Relaxed structures from a DFT study of gaseous InMe(acac); name: (acetylacetonato)(methyl)indium

They can include metastable forms and fragments. An ion may have rearranged or come apart. Learned potentials proposed many of the starting structures.

The neutral form of InMe(acac) (6 C, 10 H, 1 In and 2 O atoms, doublet), relaxed in ωB97X-D3(BJ):
19
pbc="F F F"
In 1.02 -0.906 1.922
C 2.987 0.029 1.879
H 3.039 0.642 0.967
H 3.774 -0.738 1.86
H 3.118 0.667 2.765
C -0.298 -1.812 -2.257
C -0.214 -1.077 -0.939
O 0.652 -1.532 -0.126
C -1.066 0.023 -0.717
C -1.094 0.839 0.431
C -2.052 2.007 0.474
O -0.37 0.701 1.468
H 0.687 -1.775 -2.747
H -1.058 -1.394 -2.93
H -0.523 -2.872 -2.06
H -1.755 0.282 -1.521
H -1.476 2.933 0.627
H -2.655 2.096 -0.439
H -2.716 1.89 1.345

The cation of InMe(acac) (6 C, 10 H, 1 In and 2 O atoms, charge +1, singlet), relaxed in ωB97X-D3(BJ):
19
pbc="F F F"
In 1.604 0.034 0.993
C 3.375 0.06 2.093
H 4.197 0.348 1.423
H 3.557 -0.947 2.492
H 3.277 0.785 2.911
C -0.486 -1.911 -2.253
C -0.25 -0.953 -1.13
O 0.911 -1.072 -0.56
C -1.233 -0.022 -0.762
C -1.149 0.929 0.264
C -2.286 1.862 0.537
O -0.124 1.093 1.045
H 0.3 -1.771 -3.013
H -1.473 -1.782 -2.713
H -0.386 -2.94 -1.872
H -2.159 -0.041 -1.335
H -1.93 2.899 0.434
H -3.135 1.694 -0.137
H -2.61 1.734 1.582

The anion of InMe(acac) (6 C, 10 H, 1 In and 2 O atoms, charge -1, singlet), relaxed in ωB97X-D3(BJ):
19
pbc="F F F"
In 0.617 -1.455 2.457
C 2.289 -0.128 1.669
H 1.986 0.394 0.744
H 3.194 -0.728 1.448
H 2.572 0.635 2.421
C 0.055 -1.669 -2.232
C -0.195 -1.172 -0.81
O 0.106 -1.974 0.104
C -0.742 0.129 -0.664
C -1.088 0.762 0.557
C -1.711 2.154 0.47
O -0.945 0.305 1.715
H 1.133 -1.865 -2.35
H -0.27 -0.956 -3.005
H -0.472 -2.626 -2.373
H -0.939 0.687 -1.582
H -1.046 2.868 0.983
H -1.876 2.492 -0.564
H -2.67 2.15 1.012
